Relaxed surfaces of Ga2OF4 (P21/c)

Miller indices refer to the conventional cell with roughly a = 6.4 Å, b = 7.3 Å, c = 7.0 Å, beta = 105.9°. A slab's termination, or an adsorbate's site, needn't be the most stable one. Unless it was free, the lattice is the bulk crystal's, which may come from another functional.

A (001) slab (32 F, 16 Ga and 8 O atoms), relaxed in r2SCAN:
56
Lattice="6.5862 0 0 0 7.4955 0 0 0 26.6603" pbc="T T F"
F 0.211 5.726 7.018
F 2.006 3.758 7.26
O 0.271 1.531 7.436
F 2.301 7.355 7.541
Ga 1.968 1.833 7.746
F 3.835 1.876 7.74
F 3.795 5.404 7.936
Ga 1.932 5.55 7.9
F 5.586 3.697 8.33
Ga 5.556 1.779 8.633
Ga 5.675 5.538 8.561
F 5.238 7.345 8.766
O 0.867 5.478 9.403
F 2.042 2.282 9.558
F 4.957 5.264 10.293
O 5.752 1.962 10.492
F 1.274 0.079 10.874
Ga 1.006 1.937 11.085
Ga 1.046 5.666 11.236
F 0.981 3.755 11.496
F 4.452 7.493 11.72
F 2.79 5.559 11.808
F 2.761 1.937 11.955
Ga 4.627 1.844 12.096
Ga 4.665 5.637 12.077
F 4.627 3.737 12.32
O 6.447 5.87 12.633
F 0.219 1.535 12.752
F 4.328 5.961 13.908
O 4.686 1.625 14.027
F 6.506 3.758 14.34
Ga 6.468 1.859 14.583
Ga 6.506 5.651 14.565
F 1.786 5.558 14.705
F 0.095 0.003 14.941
F 1.757 1.937 14.852
F 3.566 3.74 15.164
Ga 3.501 1.829 15.424
Ga 3.541 5.558 15.575
F 3.273 7.416 15.786
O 5.382 5.534 16.168
F 6.176 2.232 16.367
F 2.505 5.213 17.103
O 3.68 2.018 17.258
F 5.896 0.151 17.894
Ga 5.578 5.716 18.028
Ga 5.458 1.957 18.099
F 5.547 3.798 18.331
F 0.752 2.091 18.724
Ga 2.615 1.945 18.761
F 0.712 5.62 18.921
Ga 2.579 5.663 18.914
F 2.246 0.141 19.119
O 4.277 5.964 19.224
F 2.541 3.738 19.401
F 4.336 1.77 19.642

A (10-1) slab (32 F, 16 Ga and 8 O atoms), relaxed in r2SCAN:
56
Lattice="7.4955 0 0 0 8.2531 0 0 0 25.0013" pbc="T T F"
F 5.674 0.177 6.905
F 4.451 4.919 7.272
F 1.987 2.486 7.387
F 0.022 5.056 7.925
O 6.64 2.747 8.06
F 0.514 0.405 8.19
Ga 5.739 4.336 8.245
Ga 6.111 0.917 8.411
Ga 0.876 3.472 8.466
F 3.947 1.133 8.624
Ga 2.164 0.991 8.816
F 2.053 4.781 9.539
F 5.823 7.433 9.482
F 2.198 7.63 9.75
O 1.448 2.339 9.833
O 5.636 4.571 10.065
F 6.046 1.537 10.209
F 0.184 6.089 10.689
Ga 2.05 6.106 10.936
Ga 5.79 6.259 10.924
F 3.897 6.388 11.029
F 3.791 2.799 11.055
Ga 5.664 3.077 11.237
Ga 1.918 3.101 11.446
F 7.492 3.337 11.676
O 2.189 4.718 12.285
F 1.867 1.529 12.374
F 1.596 7.24 12.374
F 5.615 1.779 12.627
F 5.344 4.321 12.627
O 5.937 6.843 12.716
F 3.744 8.224 13.325
Ga 5.666 0.207 13.555
Ga 1.916 0.231 13.765
F 0.043 0.509 13.947
F 0.149 5.173 13.972
Ga 2.043 5.302 14.078
Ga 5.798 5.455 14.065
F 3.932 5.472 14.312
F 2.298 1.771 14.793
O 1.888 6.99 14.936
O 5.196 0.969 15.168
F 5.946 3.931 15.252
F 2.076 4.128 15.519
F 5.801 6.779 15.463
Ga 5.912 2.317 16.185
F 0.2 2.175 16.378
Ga 4.624 8.088 16.535
Ga 2.363 2.39 16.59
F 4.261 2.903 16.811
Ga 1.991 7.225 16.756
O 2.892 0.561 16.941
F 3.769 6.504 17.077
F 5.735 0.822 17.615
F 0.703 6.641 17.729
F 1.926 3.131 18.096

A (100) slab (32 F, 16 Ga and 8 O atoms), relaxed in r2SCAN:
56
Lattice="7.1829 0 0 0 7.4955 0 0 0 26.6187" pbc="T T F"
F 2.684 5.466 6.817
F 6.275 5.777 6.817
F 2.446 0.104 8.509
F 6.038 3.644 8.509
Ga 2.679 5.594 8.537
Ga 6.27 5.649 8.537
F 6.507 0.149 8.789
F 4.476 1.58 8.807
F 0.884 2.168 8.807
F 2.915 3.598 8.789
Ga 2.669 1.809 9.14
Ga 6.261 1.939 9.14
O 0.883 5.501 9.328
O 4.474 5.742 9.328
O 2.668 1.625 10.979
O 6.26 2.123 10.979
Ga 0.879 5.595 11.19
Ga 4.47 5.648 11.19
F 6.26 5.205 11.322
F 2.668 6.038 11.322
F 4.146 3.76 11.421
F 0.555 7.484 11.421
F 4.802 0.017 11.489
F 1.21 3.73 11.489
Ga 0.87 1.861 11.629
Ga 4.462 1.887 11.629
F 0.87 5.613 13.175
F 4.462 5.631 13.175
F 0.852 1.865 13.444
F 4.443 1.883 13.444
Ga 0.852 5.609 14.99
Ga 4.443 5.634 14.99
F 4.103 3.765 15.13
F 0.511 7.478 15.13
F 4.758 0.012 15.198
F 1.167 3.736 15.198
F 2.645 1.457 15.297
F 6.236 2.29 15.297
Ga 0.843 1.847 15.429
Ga 4.434 1.901 15.429
O 6.237 5.373 15.64
O 2.645 5.87 15.64
O 0.839 1.754 17.291
O 4.431 1.994 17.291
Ga 6.236 5.556 17.479
Ga 2.644 5.687 17.479
F 2.398 3.897 17.83
F 4.429 5.328 17.811
F 0.837 5.915 17.811
F 5.99 7.346 17.83
Ga 6.226 1.846 18.081
Ga 2.634 1.902 18.081
F 6.458 3.851 18.11
F 2.867 7.392 18.11
F 6.221 1.719 19.802
F 2.629 2.029 19.802
